Relaxed structures: Cmcm SrSn(111) on R-3 BaSnF6(11-20)

3 cells of SrSn(111) on 4 of BaSnF6(11-20), with [3-1-2] along [1-10-4]; the film is strained by −0.4% and −2.5% in the plane and +0.7% along its normal. The learned potential PET-MAD placed the film on the substrate, for up to three pairs of terminations. DFT then relaxed up to 6 Å on each side of the interface, with the rest of the substrate held and the rest of the film rigid, and the same atoms of each slab alone.

The interface (20 Ba, 120 F, 44 Sn and 24 Sr atoms), relaxed in r2SCAN+rVV10:
208
Lattice="8.5382 6.3382 0 -10.9806 6.3382 0 0 0 44.8" pbc="T T F"
F 0.851 2.129 7.177
F -5.25 8.467 7.177
F -0.37 8.467 7.177
F 4.509 8.467 7.177
F -6.449 3.863 7.485
F -1.569 3.863 7.485
F 3.311 3.863 7.485
F -2.79 10.201 7.485
F -3.837 4.99 8.164
F 1.042 4.99 8.164
F 5.922 4.99 8.164
F -0.179 11.329 8.164
Sn -3.077 3.184 8.527
Sn 1.802 3.184 8.527
Sn -4.298 9.522 8.527
Sn 0.581 9.522 8.527
Ba -6.084 6.325 8.749
Ba -1.204 6.325 8.749
Ba 3.676 6.325 8.749
Ba -2.425 12.664 8.749
F -2.262 1.412 8.965
F -8.363 7.75 8.965
F -3.484 7.75 8.965
F 1.396 7.75 8.965
F -4.569 2.666 9.736
F 0.311 2.666 9.736
F -5.79 9.004 9.736
F -0.91 9.004 9.736
F -2.153 4.037 10.087
F 2.727 4.037 10.087
F -3.374 10.375 10.087
F 1.505 10.375 10.087
F -9.478 5.479 10.847
F -4.598 5.479 10.847
F 0.281 5.479 10.847
F 5.161 5.479 10.847
F -0.87 0.502 11.268
F -6.971 6.84 11.268
F -2.091 6.84 11.268
F 2.789 6.84 11.268
F 1.764 1.794 11.918
F -4.337 8.132 11.918
F 0.543 8.132 11.918
F 5.422 8.132 11.918
Ba -0.621 3.169 12.284
Ba 4.259 3.169 12.284
Ba -1.842 9.507 12.284
Ba 3.038 9.507 12.284
Sn -8.54 6.334 12.364
Sn -3.66 6.334 12.364
Sn 1.22 6.334 12.364
Sn 6.1 6.334 12.364
F -2.982 4.525 12.764
F 1.898 4.525 12.764
F -4.203 10.863 12.764
F 0.676 10.863 12.764
F -5.235 5.825 13.436
F -0.356 5.825 13.436
F 4.524 5.825 13.436
F -1.577 12.163 13.436
F -1.488 0.873 13.851
F -7.589 7.211 13.851
F -2.71 7.211 13.851
F 2.17 7.211 13.851
F 0.878 2.297 14.507
F -5.223 8.635 14.507
F -0.343 8.635 14.507
F 4.536 8.635 14.507
F -6.356 3.682 14.922
F -1.476 3.682 14.922
F 3.403 3.682 14.922
F -2.698 10.02 14.922
F -8.609 4.983 15.594
F -3.729 4.983 15.594
F 1.15 4.983 15.594
F 6.03 4.983 15.594
Ba 0 0 16.009
Sn -3.05 3.169 16.009
Sn 1.829 3.169 16.009
Ba -6.101 6.338 16.009
Ba -1.221 6.338 16.009
Ba 3.658 6.338 16.009
Sn -4.272 9.507 16.009
Sn 0.608 9.507 16.009
F -8.472 7.694 16.424
F -3.593 7.694 16.424
F 1.287 7.694 16.424
F 6.167 7.694 16.424
F 0.255 2.656 17.096
F -5.846 8.994 17.096
F -0.966 8.994 17.096
F 3.914 8.994 17.096
F -6.979 4.042 17.511
F -2.099 4.042 17.511
F 2.781 4.042 17.511
F -3.32 10.38 17.511
F -4.612 5.466 18.167
F 0.267 5.466 18.167
F 5.147 5.466 18.167
F -0.954 11.804 18.167
F -0.866 0.513 18.582
F -6.967 6.851 18.582
F -2.087 6.851 18.582
F 2.793 6.851 18.582
F -3.119 1.814 19.254
F 1.761 1.814 19.254
F -4.34 8.152 19.254
F 0.54 8.152 19.254
Ba -0.591 3.159 19.628
Sn -3.66 6.34 19.649
Ba 4.264 3.178 19.701
Sn -8.541 6.34 19.659
Sn 1.219 6.341 19.662
Sn 6.098 6.339 19.666
Ba -1.829 9.51 19.704
Ba 3.039 9.504 19.651
F -7.849 4.538 20.099
F -2.993 4.535 20.095
F 1.914 4.547 20.128
F -4.188 10.875 20.113
F -5.227 5.842 20.755
F -0.35 5.842 20.757
F 4.54 5.797 20.766
F -1.558 12.129 20.766
F -1.492 0.866 21.173
F -7.594 7.205 21.171
F -2.745 7.235 21.166
F 2.139 7.215 21.182
F 0.973 2.304 21.763
F 4.529 8.582 21.81
F -5.348 8.703 21.99
F -0.312 8.675 21.959
F -1.424 3.679 22.132
F -6.299 3.669 22.284
F -2.792 9.969 22.444
F 3.284 3.828 22.597
F -3.683 4.928 22.95
F -8.563 4.969 23.016
F 5.929 4.965 23.114
Sn -2.949 3.097 23.231
F 0.947 4.969 23.2
Ba -6.089 6.318 23.245
Ba -1.329 6.393 23.267
Ba 3.623 6.389 23.331
Ba -2.422 12.541 23.316
Sn 1.632 3.116 23.434
Sn -4.384 9.494 23.549
Sn 0.714 9.511 23.454
F 6.169 7.592 23.746
F -3.672 7.665 23.802
F -8.373 7.766 23.838
F 1.35 7.683 23.883
F 0.052 2.272 24.225
F -4.38 2.638 24.536
F -5.935 8.846 24.646
F -0.86 8.916 24.56
F -1.92 3.815 24.754
F -6.798 4.129 24.883
F -3.494 10.43 25.073
F 2.024 3.744 25.293
Sr -2.945 2.512 26.723
Sr -7.377 8.82 26.733
Sn -9.124 5.848 26.826
Sn -2.679 5.886 26.825
Sn 4.04 5.866 26.939
Sr -0.97 8.819 26.987
Sr 0.671 4.916 27.435
Sr -5.959 4.917 27.501
Sr -3.851 11.289 27.53
Sn 0.227 1.578 27.928
Sn 2.273 7.898 27.886
Sn -4.269 7.943 27.979
Sn -4.587 2.658 29.987
Sn 1.935 2.671 29.99
Sn -2.551 8.998 30.068
Sr -9.38 5.628 30.211
Sr -2.883 5.612 30.188
Sr 3.641 5.616 30.214
Sr -1.393 1.78 30.921
Sr 0.665 8.115 30.947
Sr -5.868 8.122 30.953
Sn -6.213 4.764 31.144
Sn 0.295 4.773 31.113
Sn -4.173 11.114 31.155
Sn -4.499 5.79 33.28
Sn 2.008 5.79 33.28
Sn -2.467 12.128 33.28
Sr 1.661 2.437 33.482
Sr -2.814 8.775 33.482
Sr 3.693 8.775 33.482
Sr -7.834 4.929 34.213
Sr -1.328 4.929 34.213
Sr 5.178 4.929 34.213
Sn -1.65 1.567 34.422
Sn -6.124 7.905 34.422
Sn 0.382 7.905 34.422
Sn 0.011 2.608 36.624
Sn -4.463 8.946 36.624
Sn 2.043 8.946 36.624
Sr -4.768 5.551 36.772
Sr 1.738 5.551 36.772
Sr -2.736 11.889 36.772
Sr -7.713 8.111 37.49
Sr -1.207 8.111 37.49
Sr 5.3 8.111 37.49
Sn -8.082 4.775 37.631
Sn -1.576 4.775 37.631
Sn 4.93 4.775 37.631

The strained slab of Cmcm SrSn(111) alone (24 Sn and 24 Sr atoms), relaxed in r2SCAN+rVV10:
48
Lattice="8.5382 6.3382 0 -10.9806 6.3382 0 0 0 24" pbc="T T F"
Sn -9.152 5.74 6.605
Sn -2.646 5.74 6.605
Sn 3.86 5.74 6.605
Sr -3.001 2.416 6.677
Sr -7.475 8.754 6.677
Sr -0.968 8.754 6.677
Sr -5.941 4.987 7.416
Sr 0.565 4.987 7.417
Sr -3.909 11.325 7.416
Sn 0.242 1.586 7.622
Sn -4.232 7.925 7.621
Sn 2.274 7.925 7.622
Sn 1.908 2.632 9.796
Sn -2.566 8.97 9.796
Sn 3.94 8.971 9.796
Sr -9.402 5.606 9.992
Sr -2.895 5.606 9.992
Sr 3.611 5.606 9.992
Sr -1.386 1.768 10.712
Sr -5.86 8.107 10.712
Sr 0.646 8.107 10.712
Sn -6.227 4.752 10.93
Sn 0.279 4.752 10.93
Sn -4.196 11.09 10.93
Sn -4.509 5.755 13.061
Sn 1.997 5.755 13.061
Sn -2.478 12.094 13.061
Sr 1.65 2.403 13.263
Sr -2.824 8.741 13.263
Sr 3.682 8.741 13.263
Sr -7.845 4.894 13.994
Sr -1.339 4.894 13.994
Sr 5.167 4.894 13.994
Sn -1.661 1.532 14.203
Sn -6.135 7.871 14.203
Sn 0.371 7.871 14.203
Sn 0 2.573 16.405
Sn -4.474 8.912 16.405
Sn 2.032 8.912 16.405
Sr -4.779 5.517 16.553
Sr 1.728 5.517 16.553
Sr -2.747 11.855 16.553
Sr -7.724 8.076 17.271
Sr -1.217 8.076 17.271
Sr 5.289 8.076 17.271
Sn -8.093 4.74 17.412
Sn -1.587 4.74 17.412
Sn 4.919 4.74 17.412
